Relaxed point defects in YScN2 (R-3m)

Each is one defect in a periodic cell, named by the atoms that it adds and removes. Nearby atoms may have rearranged, and its site needn't be the most stable one. Unless it was free, the lattice is the bulk crystal's, which may come from another functional.

C in place of one N atom (CN29Sc15Y15, charge +1, atomic moments summing to 1.3 μB), loosely relaxed in r2SCAN:
60
Lattice="-3.326 -7.6812 5.4293 -8.3151 0.9601 5.4293 -8.3151 -0.9601 -5.4293" pbc="T T T"
Y -8.317 -0.965 -5.42
Sc -10.035 -1.988 -2.763
Sc -6.594 -1.983 -2.764
C -8.319 -0.941 -1.473
N -9.986 -3.852 -1.435
N -11.633 -0.966 -1.435
N -4.997 -0.957 -1.44
Y -9.983 -5.767 -0.016
Y -11.634 -2.879 -0.01
Y -8.317 -2.936 0.037
Y -4.997 -2.883 -0.006
N -13.3 -7.682 1.447
N -9.976 -7.687 1.447
N -14.968 -4.805 1.431
N -11.643 -4.791 1.428
N -8.316 -4.801 1.426
N -4.988 -4.798 1.429
N -16.632 -1.935 1.422
N -13.308 -1.924 1.427
N -9.979 -1.911 1.419
N -6.659 -1.913 1.418
N -3.326 -1.92 1.431
Sc -14.952 -6.711 2.718
Sc -8.331 -6.725 2.722
Sc -11.639 -6.622 2.684
Sc -3.331 -3.858 2.709
Sc -16.629 -3.847 2.705
Sc -13.309 -3.841 2.714
Sc -9.974 -3.831 2.722
Sc -6.647 -3.845 2.716
Sc -11.633 -0.964 2.718
Sc -8.315 -0.953 2.711
Sc -4.995 -0.961 2.718
N -16.632 -5.764 3.997
N -6.648 -5.76 3.992
N -3.326 -5.763 3.993
N -13.308 -5.747 3.989
N -9.967 -5.742 3.984
N -14.959 -2.883 3.992
N -11.639 -2.874 3.987
N -8.315 -2.881 3.988
N -4.994 -2.885 3.987
N -9.981 0 3.993
N -6.648 -0.002 3.996
Y -16.636 -7.681 5.411
Y -6.647 -7.678 5.416
Y -14.967 -4.802 5.427
Y -11.641 -4.795 5.431
Y -8.309 -4.791 5.429
Y -4.99 -4.797 5.418
Y -9.978 -1.93 5.415
Y -6.652 -1.929 5.412
Y -13.345 -7.644 5.471
Y -9.937 -7.638 5.476
N -14.968 -6.721 6.857
N -11.643 -6.715 6.865
N -8.315 -6.721 6.858
N -9.98 -3.844 6.861
Sc -9.983 -5.754 8.148
Sc -13.303 -5.757 8.151

C in place of one N atom (CN29Sc15Y15, charge +3), loosely relaxed in r2SCAN:
60
Lattice="-3.326 -7.6812 5.4293 -8.3151 0.9601 5.4293 -8.3151 -0.9601 -5.4293" pbc="T T T"
N -8.313 -1.74 -2.916
Sc -10.357 -1.929 -2.676
Sc -6.272 -1.908 -2.683
C -8.331 -1.187 -1.739
N -10.02 -3.879 -1.476
N -4.905 -0.957 -1.433
N -11.724 -0.947 -1.442
Y -11.646 -8.592 0.016
Y -9.978 -5.777 -0.004
Y -8.306 -2.952 -0.035
Y -11.633 -2.914 0.022
Y -4.991 -2.915 0.023
Y -13.305 -0.003 -0.022
Y -10.007 -0.014 0.015
Y -6.606 -0.005 0.014
N -9.9 -7.651 1.371
N -13.388 -7.628 1.385
N -15.018 -4.754 1.427
N -11.644 -4.822 1.423
N -8.297 -4.788 1.41
N -4.987 -4.831 1.43
N -3.345 -1.961 1.409
N -13.283 -1.949 1.406
N -9.962 -1.941 1.404
N -6.663 -1.929 1.398
Sc -11.64 -6.619 2.64
Sc -14.961 -6.747 2.692
Sc -8.303 -6.703 2.693
Sc -13.34 -3.861 2.697
Sc -9.957 -3.854 2.692
Sc -6.65 -3.885 2.685
Sc -3.297 -3.875 2.698
Sc -11.553 -0.952 2.696
Sc -8.317 -0.978 2.706
Sc -5.082 -0.965 2.695
Sc -16.63 -4.04 2.788
N -16.627 -5.756 3.973
N -13.267 -5.808 3.963
N -9.993 -5.797 3.951
N -6.656 -5.761 3.962
N -3.338 -5.821 4.018
N -14.929 -2.929 3.956
N -11.595 -2.887 4.002
N -8.324 -2.878 4.011
N -5.034 -2.868 4
N -9.944 -0.04 4.023
N -6.684 -0.027 4.016
Y -10.067 -1.993 5.32
Y -6.574 -1.987 5.314
Y -6.644 -7.677 5.399
Y -14.939 -4.834 5.432
Y -11.641 -4.848 5.406
Y -8.317 -4.804 5.418
Y -5.005 -4.82 5.397
N -14.921 -6.756 6.84
N -11.63 -6.751 6.829
N -8.357 -6.743 6.844
N -9.964 -3.83 6.871
Sc -13.297 -5.761 8.134
Sc -10.007 -5.806 8.125

C in place of one N atom (CN29Sc15Y15, atomic moments summing to 0.7 μB), loosely relaxed in r2SCAN:
60
Lattice="-3.326 -7.6812 5.4293 -8.3151 0.9601 5.4293 -8.3151 -0.9601 -5.4293" pbc="T T T"
Sc -10.015 -1.955 -2.74
Sc -6.614 -1.956 -2.732
C -8.311 -0.969 -1.472
N -9.987 -3.864 -1.445
N -11.667 -0.967 -1.447
N -4.953 -0.96 -1.446
Y -9.976 -5.766 -0.015
Y -11.637 -2.879 -0.013
Y -8.309 -2.912 0.001
Y -4.99 -2.882 -0.013
N -13.3 -7.678 1.431
N -9.981 -7.686 1.438
N -14.966 -4.804 1.419
N -11.638 -4.793 1.422
N -8.312 -4.801 1.415
N -4.985 -4.804 1.42
N -16.627 -1.934 1.413
N -13.293 -1.924 1.419
N -9.969 -1.915 1.412
N -6.654 -1.92 1.415
N -3.334 -1.929 1.419
Sc -14.958 -6.721 2.707
Sc -11.642 -6.669 2.692
Sc -8.313 -6.725 2.709
Sc -16.627 -3.845 2.7
Sc -13.306 -3.847 2.705
Sc -9.972 -3.837 2.709
Sc -6.645 -3.841 2.703
Sc -3.323 -3.849 2.703
Sc -11.637 -0.961 2.71
Sc -8.311 -0.958 2.704
Sc -4.984 -0.962 2.711
N -16.633 -5.765 3.987
N -6.641 -5.759 3.984
N -3.323 -5.767 3.987
N -13.308 -5.742 3.986
N -9.96 -5.743 3.979
N -14.95 -2.902 3.982
N -11.633 -2.883 3.98
N -8.308 -2.88 3.984
N -4.989 -2.888 3.981
N -9.969 0 3.988
N -6.652 -0.001 3.99
Y -16.628 -7.683 5.412
Y -13.332 -7.661 5.436
Y -9.935 -7.659 5.443
Y -6.644 -7.682 5.414
Y -14.966 -4.802 5.416
Y -11.634 -4.803 5.419
Y -8.309 -4.799 5.416
Y -4.984 -4.801 5.418
Y -9.974 -1.927 5.414
Y -6.647 -1.926 5.415
Y -8.314 0.956 5.431
N -14.972 -6.718 6.85
N -11.639 -6.72 6.853
N -8.3 -6.713 6.855
N -9.976 -3.845 6.851
Sc -13.295 -5.759 8.138
Sc -9.98 -5.762 8.135

C in place of one N atom (CN29Sc15Y15, charge +2, atomic moments summing to 0.6 μB), loosely relaxed in r2SCAN:
60
Lattice="-3.326 -7.6812 5.4293 -8.3151 0.9601 5.4293 -8.3151 -0.9601 -5.4293" pbc="T T T"
N -8.319 -1.665 -3.02
Sc -10.327 -1.94 -2.676
Sc -6.304 -1.915 -2.686
C -8.315 -1.18 -1.759
N -10.025 -3.877 -1.469
N -11.713 -0.952 -1.438
N -4.911 -0.963 -1.433
Y -9.977 -5.783 -0.005
Y -8.309 -2.953 -0.038
Y -11.632 -2.914 0.018
Y -4.997 -2.914 0.019
Y -9.995 -0.03 -0.009
Y -6.627 -0.021 -0.013
Y -11.645 -8.618 0.086
N -13.424 -7.592 1.376
N -9.854 -7.616 1.373
N -15.009 -4.755 1.43
N -11.638 -4.816 1.425
N -8.295 -4.787 1.418
N -4.986 -4.832 1.431
N -3.345 -1.959 1.411
N -13.283 -1.946 1.406
N -9.961 -1.936 1.414
N -6.663 -1.928 1.407
Sc -14.967 -6.744 2.681
Sc -11.648 -6.662 2.65
Sc -8.306 -6.71 2.685
Sc -13.337 -3.87 2.7
Sc -9.968 -3.873 2.694
Sc -6.652 -3.89 2.688
Sc -3.301 -3.884 2.699
Sc -11.554 -0.957 2.692
Sc -8.32 -0.982 2.713
Sc -5.083 -0.967 2.687
Sc -16.629 -4.014 2.78
N -16.629 -5.752 3.963
N -13.276 -5.795 3.97
N -9.987 -5.779 3.963
N -6.649 -5.759 3.964
N -3.334 -5.821 4.019
N -14.925 -2.934 3.974
N -11.597 -2.888 4.008
N -8.319 -2.876 4.012
N -5.03 -2.866 4
N -9.947 -0.039 4.031
N -6.679 -0.025 4.025
Y -10.058 -1.992 5.335
Y -6.582 -1.985 5.325
Y -16.625 -7.681 5.406
Y -6.654 -7.677 5.402
Y -14.944 -4.839 5.429
Y -11.641 -4.849 5.406
Y -8.321 -4.81 5.413
Y -5.003 -4.824 5.399
N -14.909 -6.758 6.842
N -11.63 -6.754 6.831
N -8.365 -6.747 6.84
N -9.968 -3.837 6.871
Sc -13.29 -5.773 8.142
Sc -10.014 -5.813 8.132

C in place of one N atom (CN63Sc32Y32, charge -1), relaxed in r2SCAN:
128
Lattice="-6.6521 -3.8406 10.8586 0 7.6812 10.8586 -6.6521 3.8406 -10.8586" pbc="T T T"
Sc -8.31 2.884 -8.145
Sc -4.993 2.886 -8.146
Sc -6.65 5.756 -8.146
C -6.652 3.841 -6.871
Y -3.333 1.924 -5.435
N -8.326 2.875 -3.978
N -4.979 2.875 -3.979
N -6.652 5.773 -3.979
Sc -8.316 0.963 -2.716
Sc -4.988 0.962 -2.717
Sc -1.664 0.961 -2.716
Sc -9.977 3.839 -2.716
Sc -6.652 3.841 -2.719
Sc -3.328 3.839 -2.717
Sc -4.992 6.721 -2.716
N -9.979 1.92 -1.433
N -6.652 1.92 -1.431
N -3.325 1.92 -1.433
N -8.316 4.801 -1.431
N -4.988 4.801 -1.43
N -6.652 7.682 -1.433
Y -9.978 0 0
Y -3.326 0 0.001
Y 0 0 0.003
Y -8.315 2.881 -0.002
Y -4.988 2.88 -0.002
Y -1.662 2.882 0.001
Y -6.652 5.762 -0.002
Y -4.988 8.642 0.001
N -11.626 0.969 1.407
N -8.311 0.963 1.429
N -4.993 0.962 1.429
N -1.678 0.969 1.407
N -9.974 3.843 1.429
N -6.652 3.841 1.43
N -3.329 3.843 1.428
N -8.315 6.717 1.429
N -4.989 6.717 1.428
N -6.652 9.584 1.407
Sc -8.317 -0.959 2.714
Sc -4.987 -0.958 2.715
Sc -9.977 1.921 2.713
Sc -6.652 1.92 2.713
Sc -3.324 1.92 2.713
Sc -8.315 4.802 2.713
Sc -4.988 4.802 2.714
Sc -1.663 4.798 2.714
Sc -9.975 7.683 2.715
Sc -6.651 7.683 2.713
Sc -3.329 7.683 2.714
N -9.952 0.004 3.994
N -6.652 0.001 3.997
N -3.352 0.003 3.994
N -11.625 2.903 3.994
N -8.311 2.883 3.996
N -4.992 2.882 3.996
N -1.678 2.901 3.994
N -9.977 5.761 3.997
N -6.652 5.757 3.996
N -3.326 5.761 3.996
N -8.326 8.617 3.994
N -4.979 8.618 3.994
Y -6.653 -1.919 5.427
Y -3.321 -1.917 5.424
Y -11.638 0.963 5.427
Y -8.315 0.961 5.427
Y -4.989 0.961 5.428
Y -1.667 0.962 5.429
Y -9.978 3.841 5.427
Y -6.652 3.841 5.43
Y -3.326 3.841 5.428
Y -0.001 3.834 5.424
Y -8.315 6.721 5.428
Y -4.989 6.721 5.428
Y -1.664 6.721 5.427
Y -6.653 9.598 5.429
N -8.314 -0.961 6.86
N -4.99 -0.961 6.86
N -9.968 1.926 6.87
N -6.652 1.921 6.862
N -3.338 1.928 6.871
N -11.641 4.802 6.86
N -8.315 4.801 6.862
N -4.99 4.801 6.861
N -1.663 4.802 6.86
N -9.98 7.681 6.86
N -6.651 7.667 6.871
N -3.325 7.681 6.86
Sc -4.989 -2.88 8.143
Sc -6.653 0.002 8.144
Sc -8.316 2.881 8.144
Sc -4.988 2.88 8.144
Sc -1.661 2.88 8.142
Sc -9.977 5.76 8.144
Sc -6.652 5.762 8.144
Sc -3.327 5.761 8.144
Sc 0 5.76 8.143
N -6.652 -1.92 9.422
N -8.314 0.962 9.425
N -4.99 0.961 9.425
N -9.976 3.842 9.425
N -6.652 3.841 9.426
N -3.328 3.841 9.426
N -11.641 6.721 9.422
N -8.315 6.72 9.425
N -4.99 6.72 9.426
N -1.663 6.721 9.422
Y -4.99 -0.96 10.859
Y -9.976 1.922 10.857
Y -6.652 1.92 10.858
Y -3.327 1.922 10.858
Y -8.315 4.801 10.858
Y -4.989 4.801 10.858
Y -1.663 4.802 10.859
Y -6.652 7.68 10.857
N -6.653 0.015 12.281
N -8.314 2.881 12.288
N -4.99 2.881 12.288
N -9.965 5.753 12.282
N -6.652 5.76 12.288
N -3.338 5.755 12.282
Sc -4.989 0.958 13.573
Sc -6.653 3.841 13.571
N -6.652 1.922 14.856
N -8.314 4.8 14.856
N -4.99 4.8 14.856
Y -4.989 2.88 16.286
N -6.652 3.841 17.718

Zr in place of one Sc atom (N64Sc31Y32Zr, charge +1), relaxed in r2SCAN:
128
Lattice="-6.6521 -3.8406 10.8586 0 7.6812 10.8586 -6.6521 3.8406 -10.8586" pbc="T T T"
N -6.652 3.842 -6.863
N -8.285 2.899 -3.978
N -5.018 2.898 -3.978
N -6.653 5.729 -3.98
Sc -1.661 0.96 -2.712
Zr -6.653 3.842 -2.716
N -6.65 1.958 -1.45
N -8.285 4.783 -1.451
N -5.019 4.785 -1.451
N -9.974 1.924 -1.434
N -3.329 1.924 -1.434
N -6.652 7.678 -1.434
Y -9.98 0.003 0
Y -6.653 -0.002 0.006
Y -3.324 0.003 0
Y 0 0.002 -0.001
Y -8.323 2.877 0.023
Y -4.981 2.877 0.022
Y -1.663 2.88 0
Y -6.651 5.771 0.022
Y -4.99 8.644 0.001
N -11.64 0.962 1.432
N -8.313 0.964 1.431
N -4.991 0.964 1.431
N -1.664 0.962 1.432
N -9.976 3.843 1.431
N -6.652 3.842 1.434
N -3.329 3.843 1.431
N -8.314 6.719 1.43
N -4.99 6.72 1.431
N -6.652 9.602 1.432
Sc -11.641 -0.959 2.709
Sc -8.314 -0.959 2.715
Sc -4.99 -0.96 2.714
Sc -1.663 -0.959 2.709
Sc -9.978 1.922 2.715
Sc -6.652 1.922 2.721
Sc -3.326 1.922 2.715
Sc -8.316 4.802 2.721
Sc -4.989 4.802 2.721
Sc -1.663 4.803 2.716
Sc -6.652 7.683 2.715
N -9.981 0.001 3.999
N -6.651 0.003 3.999
N -3.323 0.001 3.999
N -11.643 2.879 4
N -8.316 2.881 3.998
N -4.988 2.881 3.998
N -1.661 2.879 4
N -9.977 5.762 3.998
N -6.652 5.764 3.998
N -3.328 5.763 3.999
N -8.314 8.646 3.999
N -4.991 8.646 3.999
Y -6.653 -1.919 5.43
Y -11.634 0.965 5.408
Y -8.315 0.963 5.43
Y -4.989 0.964 5.43
Y -1.671 0.965 5.409
Y -9.977 3.842 5.43
Y -6.652 3.842 5.431
Y -3.328 3.842 5.43
Y -8.314 6.721 5.429
Y -4.992 6.722 5.431
Y -1.663 6.722 5.431
Y -6.653 9.594 5.409
N -8.323 -0.958 6.863
N -4.982 -0.958 6.863
N -9.983 1.92 6.864
N -6.652 1.92 6.863
N -3.322 1.92 6.864
N -11.644 4.795 6.864
N -8.317 4.803 6.863
N -4.988 4.803 6.863
N -1.66 4.794 6.864
N -9.973 7.69 6.864
N -6.653 7.687 6.864
N -3.331 7.688 6.863
Sc -4.992 -2.88 8.147
Sc -9.957 0.002 8.144
Sc -6.653 0.002 8.144
Sc -3.348 0.003 8.144
Sc -11.63 2.899 8.145
Sc -8.313 2.883 8.142
Sc -4.991 2.883 8.142
Sc -1.672 2.901 8.144
Sc -9.979 5.762 8.145
Sc -6.652 5.76 8.142
Sc -3.326 5.763 8.144
Sc 0 5.765 8.147
Sc -8.329 8.623 8.145
Sc -4.98 8.625 8.144
N -6.652 -1.917 9.425
N -8.322 0.961 9.425
N -4.981 0.961 9.425
N -9.983 3.835 9.425
N -6.652 3.842 9.424
N -3.321 3.836 9.425
N -11.64 6.721 9.425
N -8.312 6.73 9.425
N -4.992 6.73 9.425
N -1.665 6.722 9.425
Y -4.99 -0.96 10.859
Y -9.975 1.923 10.865
Y -6.652 1.921 10.858
Y -3.328 1.923 10.865
Y -8.315 4.802 10.858
Y -4.989 4.802 10.858
Y -1.661 4.803 10.858
N -6.653 0.001 12.29
N -8.318 2.88 12.289
N -4.986 2.88 12.289
N -9.979 5.764 12.29
N -6.652 5.765 12.288
N -3.325 5.763 12.289
Sc -6.652 -1.919 13.568
Sc -4.99 0.962 13.574
Sc -9.978 3.843 13.574
Sc -6.652 3.842 13.573
Sc -3.327 3.842 13.573
N -6.652 1.919 14.858
N -8.317 4.803 14.858
N -4.986 4.803 14.858
Y -6.652 0.006 16.282
Y -4.989 2.881 16.289
Y -9.975 5.76 16.282
Y -3.33 5.761 16.281
N -6.652 3.842 17.723
